Relaxed structures from a DFT study of an O vacancy in amorphous InGaZnO4 of low density (5.24 g/cm³)

They can include metastable forms and reference structures, such as a clean host or a free molecule. Learned potentials proposed many of the starting structures, and made any amorphous part.

A periodic cell (Ga24In24O95Zn24, charge +2), relaxed in r2SCAN:
167
Lattice="13.1922 0 0 0 13.1922 0 0 0 13.1922" pbc="T T T"
O 3.651 1.337 0.12
O 9.878 7.004 0.249
O 2.49 11.998 0.206
O 5.513 8.473 0.263
Ga 8.281 0.809 0.445
O 11.603 2.741 0.498
O 12.366 11.683 0.463
In 11.673 0.512 0.568
Zn 0.723 7.629 0.562
Zn 12.94 4.274 0.851
O 12.443 6.175 0.874
O 0.675 0.754 0.986
O 7.217 5.666 0.983
Ga 10.003 3.411 1.162
Zn 5.228 5.928 1.263
O 8.581 2.321 1.44
O 1.412 9.816 1.367
Zn 7.237 11.216 1.58
O 3.746 4.616 1.704
In 0.992 11.853 1.79
O 5.295 12.052 1.757
O 8.305 12.776 1.828
O 2.05 7.23 1.97
In 4.245 0.627 2.114
Zn 1.179 2.242 2.143
In 10.777 6.647 2.155
Zn 5.733 8.611 2.209
O 10.245 4.61 2.528
O 10.957 0.43 2.575
O 0.627 4.007 2.748
Ga 2.319 8.883 2.739
O 4.051 9.446 2.731
Ga 7.553 5.987 2.769
O 7.097 9.825 2.873
O 2.879 1.948 2.971
O 5.635 1.959 3.007
Zn 7.49 2.449 2.99
Zn 4.356 3.348 3.032
In 2.226 5.387 2.962
O 5.816 6.745 2.971
O 8.959 7.074 3.216
O 2.871 12.375 3.247
Ga 9.289 13.165 3.361
O 7.245 4.331 3.546
O 13.143 11.838 3.531
O 11.96 7.631 3.626
In 4.6 11.152 3.735
Ga 12.23 0.185 3.893
O 0.369 1.467 4.018
Zn 8.303 8.82 4.015
O 8.666 1.463 4.294
O 3.808 4.588 4.442
Zn 10.115 4.705 4.433
O 5.773 12.748 4.416
O 1.717 9.316 4.459
O 9.06 11.72 4.506
O 1.443 6.305 4.624
In 2.228 0.579 4.715
Zn 5.064 6.092 4.707
Zn 11.437 9.04 4.696
In 13.183 3.388 4.858
O 11.932 5.033 4.923
Ga 12.854 6.579 4.87
Zn 5.466 1.319 5.043
Zn 0.699 10.875 5.053
O 11.219 0.09 5.363
Ga 7.29 4.133 5.368
O 7.257 8.032 5.431
O 9.703 9.242 5.442
In 7.185 11.582 5.448
O 4.28 7.667 5.483
O 5.484 10.386 5.552
O 3.675 1.702 5.653
O 8.934 4.815 5.837
In 2.285 7.808 5.786
Zn 10.566 11.484 5.829
Ga 3.337 3.513 5.935
O 12.211 10.283 5.887
O 6.756 2.502 5.97
Ga 8.275 1.43 6.12
O 1.559 3.764 6.141
O 6.296 5.489 6.117
Ga 5.691 8.659 6.069
O 1.493 12.315 6.111
Zn 8.055 6.526 6.301
O 0.013 7.486 6.521
O 12.35 2.681 6.686
O 7.637 13.066 6.822
In 11.403 0.99 7.215
Ga 9.329 9.043 7.225
O 9.479 2.067 7.384
O 4.267 3.889 7.422
Zn 12.462 9.13 7.531
O 7.998 10.35 7.574
O 2.514 7.009 7.738
O 10.478 12.312 7.749
Zn 0.56 3.322 7.802
O 8.84 7.367 7.839
Zn 5.974 4.662 7.87
O 5.735 8.47 7.936
Ga 1.231 12.179 7.921
Ga 0.768 6.615 8.072
Zn 8.552 12.244 8.273
O 10.705 9.491 8.397
O 13.146 0.281 8.468
O 0.268 10.65 8.567
Ga 9.129 3.302 8.719
O 7.695 4.474 8.714
O 0.121 5.082 8.777
Ga 6.958 9.502 8.855
O 2.761 12.423 8.908
In 4.156 7.566 8.974
O 1.703 2.727 9.22
O 13.116 7.826 9.207
In 3.539 3.861 9.331
O 4.955 5.595 9.328
O 3.049 9.37 9.294
In 11.562 11.415 9.294
O 10.242 4.677 9.426
Zn 2.761 1.017 9.643
In 8.729 6.236 9.588
Zn 11.784 6.008 9.653
O 4.329 2.044 9.971
O 6.053 10.608 10.012
In 4.013 11.128 9.974
In 1.156 9.209 10.073
O 8.527 12.533 10.149
Ga 13.033 0.958 10.223
O 8.031 8.749 10.214
O 9.469 2.249 10.267
Zn 10.032 8.959 10.272
O 12.445 2.644 10.567
O 11.507 13.139 10.565
O 10.485 7.13 10.666
Ga 9.743 0.514 10.835
In 0.748 4.066 10.865
O 2.611 4.939 10.861
O 5.093 7.824 10.882
O 11.027 10.392 11.041
O 1.409 0.66 11.145
Zn 6.926 12.255 11.188
In 10.768 3.606 11.298
In 5.623 5.623 11.297
O 4.833 12.684 11.254
O 7.622 6.151 11.369
O 12.208 5.287 11.516
O 0.729 10.552 11.568
In 5.192 1.667 11.781
In 6.62 9.13 11.759
O 3.79 10.114 11.993
O 5.144 3.744 12.152
O 2.103 8.226 12.314
O 6.925 0.731 12.442
Ga 11.458 6.87 12.392
Ga 3.968 8.024 12.413
Ga 12.226 10.316 12.42
O 9.859 0.586 12.684
Ga 2.018 0.558 12.836
In 3.216 4.281 12.849
O 9.504 4.287 12.778
O 4.235 6.198 12.827
O 12.371 8.48 12.782
Ga 2.066 10.141 12.793
O 6.851 10.957 12.78
Ga 8.529 5.84 12.936
O 1.261 3.616 12.978
In 4.745 11.617 13.052

A periodic cell (Ga24In24O95Zn24, charge +2), relaxed in HSE06:
167
Lattice="13.1922 0 0 0 13.1922 0 0 0 13.1922" pbc="T T T"
O 3.665 1.266 0.124
O 9.876 6.974 0.231
O 2.465 11.967 0.205
O 5.531 8.495 0.253
Ga 8.291 0.825 0.43
O 12.349 11.679 0.444
In 11.667 0.511 0.594
O 11.642 2.708 0.637
Zn 0.721 7.619 0.593
Zn 12.951 4.266 0.892
O 12.437 6.167 0.875
O 0.674 0.732 0.986
O 7.244 5.627 0.974
Ga 10.025 3.401 1.18
Zn 5.259 5.871 1.271
O 8.589 2.324 1.437
O 1.409 9.809 1.385
Zn 7.228 11.222 1.561
O 3.734 4.621 1.708
O 5.281 12.044 1.737
In 0.954 11.828 1.757
O 8.315 12.778 1.8
O 2.026 7.223 2.032
In 4.249 0.61 2.127
In 10.771 6.647 2.139
Zn 1.167 2.216 2.165
Zn 5.738 8.607 2.205
O 10.216 4.632 2.526
O 10.964 0.378 2.588
O 4.056 9.439 2.746
O 0.654 3.996 2.775
Ga 7.578 5.973 2.754
Ga 2.325 8.887 2.752
O 7.096 9.834 2.861
O 2.876 1.922 2.962
O 5.625 1.958 2.996
Zn 7.483 2.449 2.979
Zn 4.319 3.33 3.031
In 2.23 5.382 2.986
O 5.843 6.732 2.955
O 8.959 7.091 3.182
O 2.91 12.373 3.272
Ga 9.281 13.15 3.346
O 7.262 4.331 3.548
O 13.181 11.849 3.525
O 11.939 7.597 3.638
In 4.614 11.145 3.727
Ga 12.243 0.173 3.901
O 0.374 1.46 4.037
Zn 8.288 8.813 4.008
O 8.666 1.445 4.28
Zn 10.142 4.706 4.441
O 5.782 12.741 4.402
O 3.812 4.58 4.451
O 1.735 9.307 4.478
O 9.051 11.724 4.51
In 2.24 0.565 4.708
Zn 5.081 6.09 4.697
O 1.446 6.286 4.654
Zn 11.415 9.021 4.691
In 0.011 3.372 4.88
O 11.957 5.006 4.92
Ga 12.858 6.563 4.874
Zn 5.466 1.313 5.034
Zn 0.71 10.871 5.055
O 11.245 0.08 5.374
Ga 7.303 4.134 5.365
O 7.254 8.033 5.44
In 7.179 11.597 5.441
O 4.291 7.662 5.478
O 9.693 9.24 5.451
O 5.501 10.387 5.541
O 3.674 1.701 5.636
O 8.937 4.829 5.825
In 2.303 7.793 5.775
Zn 10.567 11.486 5.825
O 6.772 2.5 5.948
Ga 3.344 3.506 5.947
O 12.207 10.274 5.861
Ga 8.277 1.421 6.102
O 6.298 5.472 6.117
Ga 5.689 8.664 6.07
O 1.494 12.326 6.11
O 1.569 3.743 6.155
Zn 8.045 6.525 6.312
O 13.187 7.482 6.513
O 12.35 2.684 6.697
O 7.63 13.068 6.813
In 11.409 0.994 7.207
Ga 9.308 9.046 7.227
O 9.483 2.065 7.358
O 4.251 3.872 7.449
Zn 12.434 9.137 7.508
O 7.99 10.348 7.594
O 2.51 7.059 7.741
O 10.475 12.323 7.747
Zn 0.556 3.346 7.815
Zn 5.955 4.665 7.872
O 8.813 7.377 7.858
O 5.717 8.48 7.937
Ga 1.222 12.23 7.914
Ga 0.767 6.652 8.066
Zn 8.543 12.251 8.27
O 10.687 9.497 8.391
O 13.159 0.342 8.459
O 0.235 10.71 8.548
Ga 9.12 3.298 8.685
O 7.696 4.47 8.692
O 0.13 5.121 8.775
Ga 6.945 9.498 8.861
O 2.747 12.429 8.918
In 4.152 7.582 8.987
O 13.129 7.884 9.178
O 1.685 2.749 9.253
O 4.939 5.604 9.336
O 3.056 9.392 9.303
In 11.523 11.413 9.291
In 3.528 3.859 9.352
O 10.241 4.677 9.385
Zn 11.785 6.02 9.639
In 8.732 6.216 9.573
Zn 2.75 1.027 9.665
O 4.316 2.054 9.994
In 1.141 9.31 9.977
O 6.038 10.618 9.998
In 4.016 11.147 9.974
O 8.526 12.56 10.146
Ga 13.028 0.973 10.225
O 9.478 2.258 10.235
O 8.003 8.764 10.238
Zn 10.008 8.954 10.274
O 11.498 13.148 10.522
O 12.447 2.646 10.635
O 10.477 7.124 10.65
Ga 9.748 0.533 10.828
In 0.744 4.077 10.89
O 2.602 4.946 10.864
O 5.091 7.826 10.885
O 11.032 10.382 11.031
O 1.395 0.655 11.157
In 10.751 3.637 11.236
Zn 6.922 12.289 11.186
O 4.837 12.696 11.248
In 5.631 5.617 11.287
O 7.64 6.069 11.345
O 12.199 5.295 11.496
O 0.731 10.498 11.578
In 6.589 9.177 11.75
In 5.182 1.678 11.797
O 3.792 10.134 11.979
O 5.118 3.748 12.148
O 6.937 0.775 12.424
Ga 11.459 6.864 12.39
Ga 3.997 8.013 12.437
O 2.154 8.206 12.418
Ga 12.222 10.294 12.416
O 9.878 0.616 12.675
Ga 2.015 0.528 12.842
In 3.211 4.329 12.847
O 9.556 4.26 12.776
O 4.286 6.193 12.831
O 12.352 8.472 12.808
Ga 2.076 10.1 12.798
O 6.83 10.986 12.763
Ga 8.543 5.796 12.92
O 1.271 3.661 12.982
In 4.724 11.638 13.038

A periodic cell (Ga24In24O95Zn24), relaxed in r2SCAN:
167
Lattice="13.1922 0 0 0 13.1922 0 0 0 13.1922" pbc="T T T"
O 3.651 1.842 0.065
O 9.983 6.615 0.28
O 11.515 2.681 0.387
O 6.165 8.369 0.371
Ga 8.204 0.75 0.453
O 12.272 11.704 0.452
O 2.698 12.618 0.527
In 11.567 0.489 0.583
Zn 12.941 3.975 0.759
O 7.18 5.413 0.877
O 0.491 0.821 1.01
Ga 9.915 3.313 1.123
O 12.883 5.94 1.21
O 8.498 2.245 1.473
O 1.426 9.806 1.487
Zn 7.186 11.24 1.54
In 0.988 11.877 1.522
O 3.294 4.632 1.741
Zn 4.413 6.289 1.687
O 5.353 12.126 1.678
O 8.366 12.716 1.822
In 4.068 0.579 1.973
O 2.702 7.318 2.039
In 10.878 6.485 2.144
Zn 1.012 2.124 2.347
Zn 5.906 8.617 2.294
In 1.496 5.675 2.447
O 10.313 4.469 2.488
O 10.963 0.427 2.623
Ga 7.452 5.889 2.59
O 4.254 9.602 2.637
O 0.428 3.877 2.798
Ga 2.544 8.994 2.766
O 5.456 1.968 2.908
O 7.188 9.908 2.939
O 2.768 1.861 2.975
Zn 7.328 2.409 2.982
Zn 4.065 3.358 3.041
O 5.789 6.731 2.981
O 8.904 6.962 3.072
O 0.131 11.912 3.402
O 3.096 12.357 3.447
Ga 9.271 13.168 3.393
O 7.264 4.3 3.53
O 11.938 7.562 3.612
In 4.852 11.252 3.731
Ga 12.29 0.149 3.887
Zn 8.336 8.691 3.945
O 0.38 1.454 4.188
O 8.656 1.492 4.28
Zn 10.062 4.595 4.375
O 6.108 12.787 4.391
O 1.337 6.246 4.452
O 1.818 9.275 4.451
O 4.124 4.405 4.622
Zn 11.486 9.072 4.593
O 9.167 11.748 4.587
Zn 5.059 6.055 4.739
In 2.274 0.534 4.765
Zn 5.456 1.301 4.92
In 0.07 3.429 4.949
Ga 12.776 6.535 4.918
Zn 0.795 10.858 4.914
O 11.87 4.985 4.972
Ga 7.231 4.156 5.348
O 9.744 9.116 5.297
O 11.348 0.101 5.402
O 4.301 7.675 5.434
O 7.305 8.115 5.511
O 5.521 10.431 5.588
In 7.305 11.55 5.572
O 3.72 1.634 5.718
In 2.291 7.659 5.696
O 8.916 4.792 5.795
O 12.276 10.299 5.778
O 6.719 2.513 5.921
Zn 10.661 11.533 5.874
Ga 8.248 1.478 6.109
Ga 3.469 3.453 6.06
Ga 5.679 8.689 6.085
O 1.44 12.283 6.094
O 1.677 3.824 6.202
O 6.338 5.546 6.173
Zn 8.099 6.519 6.265
O 0.067 7.465 6.494
O 12.454 2.732 6.794
O 7.675 13.133 6.881
Ga 9.252 9.04 7.053
In 11.397 1.085 7.211
O 9.505 2.177 7.317
Zn 12.482 9.156 7.455
O 7.993 10.384 7.462
O 4.358 3.826 7.582
O 2.52 7.162 7.78
O 8.922 7.372 7.785
O 10.457 12.422 7.761
Zn 0.68 3.411 7.861
Zn 6.009 4.753 7.925
Ga 1.197 12.171 7.881
O 5.655 8.577 7.96
Ga 0.789 6.669 8.109
O 10.692 9.619 8.131
Zn 8.517 12.283 8.335
O 13.078 0.204 8.536
O 0.301 10.627 8.559
Ga 9.219 3.371 8.71
O 7.773 4.524 8.704
Ga 6.868 9.668 8.845
O 2.717 12.509 8.821
O 0.198 5.145 8.863
In 4.17 7.635 9.117
O 13.013 7.873 9.154
In 11.632 11.551 9.216
O 1.826 2.78 9.261
O 4.99 5.657 9.409
In 3.754 3.808 9.538
O 10.331 4.761 9.488
In 8.776 6.277 9.542
O 6.056 11.139 9.53
O 3.061 9.435 9.594
Zn 2.696 1.03 9.699
In 4.035 11.274 9.792
Zn 11.864 6.191 9.906
Zn 9.991 9.127 9.883
O 4.389 1.858 9.961
O 8.04 9.014 10.088
In 1.069 9.208 10.149
O 9.576 2.255 10.196
O 8.55 12.498 10.209
Ga 13.012 0.948 10.29
O 12.479 2.667 10.461
O 10.377 7.338 10.63
O 11.507 13.139 10.687
Ga 9.723 0.538 10.846
In 0.831 4.043 10.817
O 11.222 10.329 10.83
O 5.322 7.906 10.877
O 2.697 4.858 11.024
O 1.383 0.663 11.214
Zn 6.839 12.154 11.162
In 10.859 3.638 11.295
In 5.722 5.728 11.402
O 7.746 6.182 11.356
O 4.64 12.498 11.404
O 12.418 5.258 11.611
In 5.208 1.62 11.793
O 0.802 10.437 11.84
O 5.188 3.768 11.886
O 1.315 7.803 11.924
In 7.682 9.093 12.26
O 6.92 0.682 12.369
Ga 10.127 8.123 12.41
Ga 12.19 10.38 12.391
Ga 4.651 8.116 12.56
O 9.779 0.568 12.693
O 9.392 4.022 12.673
Zn 12.957 6.905 12.68
O 3.562 9.584 12.707
O 6.767 10.935 12.742
Ga 1.892 1.159 12.914
O 1.305 3.205 12.899
In 3.339 4.109 12.904
Ga 8.519 5.601 12.922
O 4.318 6.319 12.935
O 11.818 8.628 12.978
Ga 1.754 9.237 12.967
In 4.501 11.396 13.153

A periodic cell (Ga24In24O95Zn24), relaxed in HSE06:
167
Lattice="13.1922 0 0 0 13.1922 0 0 0 13.1922" pbc="T T T"
O 3.65 1.829 0.067
O 9.965 6.633 0.282
O 6.184 8.397 0.333
Ga 8.211 0.761 0.444
O 11.517 2.664 0.442
O 12.268 11.712 0.434
O 2.687 12.616 0.541
In 11.559 0.491 0.609
Zn 12.942 3.961 0.78
O 7.202 5.404 0.875
O 0.487 0.816 1.01
Ga 9.921 3.324 1.129
O 12.882 5.932 1.217
O 8.497 2.26 1.456
O 1.442 9.814 1.473
Zn 7.18 11.264 1.546
In 0.968 11.872 1.499
O 3.282 4.634 1.735
Zn 4.391 6.295 1.674
O 5.332 12.117 1.669
O 8.365 12.737 1.821
In 4.067 0.568 1.989
In 10.855 6.482 2.138
O 2.682 7.313 2.053
Zn 5.907 8.621 2.262
Zn 1.02 2.11 2.357
O 10.31 4.48 2.495
In 1.49 5.67 2.453
O 10.969 0.392 2.638
Ga 7.448 5.889 2.582
O 4.256 9.591 2.66
O 0.444 3.869 2.812
Ga 2.545 8.994 2.761
O 5.455 1.959 2.906
O 7.196 9.899 2.912
O 2.773 1.847 2.977
Zn 7.326 2.421 2.966
Zn 4.059 3.353 3.042
O 5.784 6.73 2.96
O 8.893 6.967 3.054
O 0.157 11.913 3.391
Ga 9.267 13.163 3.398
O 7.254 4.306 3.528
O 3.133 12.367 3.477
O 11.908 7.521 3.627
In 4.86 11.241 3.733
Ga 12.305 0.132 3.892
Zn 8.32 8.683 3.946
O 0.391 1.439 4.196
O 8.664 1.49 4.278
Zn 10.098 4.586 4.394
O 1.337 6.253 4.45
O 1.826 9.267 4.449
O 6.109 12.772 4.392
O 4.12 4.403 4.622
Zn 11.457 9.047 4.59
O 9.155 11.757 4.602
Zn 5.069 6.054 4.734
In 2.283 0.521 4.773
Zn 5.459 1.292 4.917
Ga 12.78 6.515 4.923
Zn 0.797 10.851 4.915
In 0.089 3.405 4.957
O 11.899 4.954 4.995
Ga 7.239 4.154 5.34
O 9.726 9.117 5.307
O 11.373 0.077 5.41
O 4.302 7.663 5.455
O 7.296 8.1 5.514
O 5.54 10.425 5.579
In 7.299 11.565 5.586
O 3.718 1.63 5.708
In 2.297 7.655 5.682
O 8.915 4.799 5.782
O 12.274 10.277 5.757
O 6.734 2.511 5.908
Zn 10.661 11.521 5.876
Ga 8.256 1.478 6.104
Ga 3.473 3.445 6.054
Ga 5.679 8.689 6.087
O 1.446 12.277 6.099
O 1.682 3.812 6.201
O 6.338 5.525 6.176
Zn 8.086 6.511 6.285
O 0.059 7.454 6.49
O 12.468 2.704 6.791
O 7.679 13.141 6.881
Ga 9.235 9.034 7.059
In 11.405 1.071 7.202
O 9.518 2.166 7.314
Zn 12.476 9.163 7.453
O 7.988 10.384 7.465
O 4.352 3.798 7.585
O 2.515 7.178 7.766
O 8.884 7.379 7.814
O 10.47 12.417 7.767
Zn 0.674 3.425 7.862
Zn 6.001 4.732 7.928
Ga 1.197 12.182 7.885
O 5.649 8.591 7.961
Ga 0.789 6.681 8.099
O 10.681 9.608 8.124
Zn 8.525 12.288 8.334
O 13.084 0.212 8.538
O 0.294 10.642 8.563
Ga 9.219 3.356 8.706
O 7.78 4.506 8.693
Ga 6.859 9.681 8.85
O 2.718 12.517 8.82
O 0.213 5.16 8.862
In 4.166 7.637 9.092
O 13.031 7.886 9.15
In 11.636 11.553 9.221
O 1.811 2.78 9.27
O 4.963 5.642 9.402
In 3.721 3.809 9.52
O 10.333 4.755 9.472
In 8.779 6.246 9.542
O 6.036 11.157 9.503
O 3.058 9.441 9.591
Zn 2.708 1.031 9.722
In 4.03 11.276 9.775
Zn 11.873 6.202 9.903
Zn 9.974 9.13 9.878
O 4.382 1.893 10.006
O 8.025 9.075 10.115
In 1.077 9.213 10.145
O 9.582 2.263 10.201
O 8.534 12.54 10.203
Ga 13.013 0.952 10.292
O 12.483 2.666 10.501
O 10.362 7.336 10.619
O 11.502 13.146 10.662
Ga 9.727 0.545 10.85
In 0.831 4.037 10.833
O 5.291 7.884 10.845
O 11.208 10.342 10.826
O 2.7 4.821 11.04
Zn 6.819 12.175 11.148
O 1.378 0.669 11.22
In 10.86 3.657 11.271
O 7.73 6.133 11.331
In 5.696 5.731 11.389
O 4.627 12.482 11.39
O 12.427 5.264 11.596
In 5.224 1.671 11.818
O 0.794 10.432 11.828
O 1.314 7.82 11.923
O 5.203 3.79 11.956
In 7.719 9.154 12.281
O 6.911 0.706 12.375
Ga 10.13 8.123 12.401
Ga 12.184 10.38 12.38
Ga 4.67 8.133 12.534
O 9.789 0.566 12.696
O 9.442 4.05 12.677
Zn 12.97 6.906 12.694
O 3.576 9.595 12.71
O 6.78 10.967 12.739
Ga 1.892 1.15 12.921
O 1.308 3.202 12.912
In 3.336 4.092 12.915
Ga 8.515 5.603 12.905
O 4.325 6.348 12.926
O 11.813 8.635 12.967
Ga 1.768 9.251 12.954
In 4.494 11.415 13.14

A periodic cell (Ga24In24O95Zn24), relaxed in r2SCAN:
167
Lattice="13.1922 0 0 0 13.1922 0 0 0 13.1922" pbc="T T T"
In 4.585 11.541 0.246
O 11.51 2.722 0.339
O 2.445 12.178 0.282
Ga 8.209 0.672 0.386
O 9.926 6.711 0.397
O 5.948 8.25 0.448
In 11.622 0.541 0.503
O 12.261 11.74 0.459
O 0.568 0.819 0.937
Zn 12.89 4.03 0.863
O 7.195 5.44 0.995
Ga 9.901 3.307 1.086
Zn 7.971 10.663 1.139
O 12.932 6.018 1.28
O 8.545 2.153 1.448
O 1.388 9.72 1.521
Zn 4.68 6.184 1.619
O 3.465 4.57 1.731
In 0.96 11.826 1.677
O 8.324 12.563 1.701
O 2.936 7.288 2.006
Zn 1.283 2.096 2.199
In 10.972 6.477 2.175
In 4.564 0.221 2.319
Zn 5.957 8.736 2.33
In 1.677 5.653 2.372
O 10.944 0.47 2.538
O 10.359 4.444 2.453
Ga 2.656 8.959 2.645
O 4.319 9.783 2.605
Ga 7.54 5.935 2.696
O 0.635 3.828 2.757
O 7.505 9.757 2.808
O 2.985 1.619 2.916
Zn 7.428 2.476 2.962
Zn 4.128 3.239 2.989
O 5.888 6.788 3.045
O 5.608 1.943 3.074
Ga 9.252 13.164 3.232
O 9.057 6.843 3.296
O 13.081 11.761 3.425
O 2.727 12.171 3.419
O 7.355 4.315 3.585
O 11.972 7.627 3.632
Ga 12.236 0.143 3.83
Zn 8.512 8.667 4.005
O 0.396 1.404 4.056
O 8.61 1.42 4.237
Zn 10.063 4.689 4.342
O 1.44 6.416 4.324
In 4.099 10.928 4.341
O 5.455 12.666 4.34
O 9.048 11.783 4.445
O 2.224 9.464 4.486
O 4.144 4.355 4.563
Zn 11.566 9.123 4.616
In 2.256 0.559 4.735
Zn 5.075 5.995 4.695
In 0.067 3.388 4.838
O 11.941 5.019 4.813
Ga 12.879 6.555 4.851
Zn 0.813 10.887 4.916
Zn 5.412 1.361 5.051
In 7.136 11.613 5.213
O 11.289 0.041 5.342
Ga 7.278 4.136 5.397
O 4.403 7.642 5.444
O 9.835 9.388 5.362
O 5.565 10.299 5.647
In 2.379 7.694 5.705
O 7.54 8.155 5.67
O 3.634 1.673 5.774
O 12.377 10.293 5.833
Zn 10.538 11.471 5.801
O 8.992 4.705 5.851
O 6.74 2.503 5.977
Ga 3.407 3.514 6.023
Ga 8.264 1.438 6.081
O 1.62 3.918 6.126
O 6.408 5.583 6.15
O 1.597 12.231 6.112
Ga 5.825 8.545 6.154
Zn 8.239 6.437 6.35
O 0.146 7.469 6.442
O 12.444 2.692 6.675
O 7.561 13.056 6.679
In 11.373 1.05 7.142
Ga 9.193 9.055 7.069
O 9.461 2.136 7.35
O 4.326 3.972 7.51
Zn 12.451 9.162 7.478
O 7.943 10.386 7.514
O 10.383 12.407 7.676
Zn 0.624 3.43 7.797
O 2.533 7.185 7.785
O 9.068 7.353 7.814
Zn 5.994 4.855 7.922
Ga 1.217 12.152 7.898
O 5.684 8.491 8.006
Ga 0.793 6.657 8.066
O 10.655 9.641 8.173
Zn 8.431 12.271 8.21
O 13.065 0.215 8.434
O 0.278 10.633 8.575
Ga 9.197 3.436 8.703
O 7.758 4.612 8.713
O 0.183 5.144 8.808
Ga 6.825 9.692 8.839
O 2.727 12.458 8.868
O 12.976 7.855 9.112
O 1.778 2.766 9.183
In 4.155 7.642 9.178
In 11.577 11.56 9.157
In 3.706 3.784 9.445
O 5.021 5.704 9.437
O 10.289 4.866 9.508
Zn 2.683 1.04 9.645
In 8.716 6.377 9.626
O 3.033 9.406 9.629
O 5.963 11.013 9.716
O 4.393 1.868 9.894
Zn 11.797 6.302 9.897
Zn 9.921 9.206 9.941
O 7.973 8.881 10.048
In 3.935 11.246 10.036
In 1.026 9.185 10.139
O 8.443 12.592 10.096
Ga 12.969 1.017 10.181
O 9.543 2.352 10.202
O 12.472 2.742 10.445
O 11.435 0.03 10.519
Ga 9.655 0.592 10.764
In 0.809 4.15 10.81
O 10.29 7.448 10.758
O 11.146 10.416 10.842
O 2.74 4.867 10.904
O 5.28 7.971 11.007
O 1.31 0.633 11.096
Zn 6.805 12.159 11.198
In 10.859 3.72 11.293
In 5.667 5.662 11.442
O 7.663 6.329 11.473
O 4.582 12.537 11.53
O 12.378 5.413 11.556
O 0.738 10.505 11.735
In 5.116 1.57 11.787
O 5.205 3.716 11.988
O 1.417 7.912 11.958
In 7.088 8.946 11.987
O 6.907 0.689 12.325
Ga 12.158 10.454 12.371
Ga 10.235 8.182 12.532
O 9.793 0.564 12.62
O 9.378 4.115 12.681
Zn 13.087 6.942 12.709
Ga 4.387 8.062 12.656
O 3.585 9.706 12.731
Ga 1.976 0.647 12.804
O 6.623 10.906 12.79
O 1.195 3.724 12.912
In 3.266 4.043 12.855
O 4.227 6.235 12.897
O 8.909 9.364 12.949
Ga 1.758 9.474 12.921
O 3.394 1.813 13.004
Ga 8.497 5.68 12.997
O 11.936 8.678 12.976
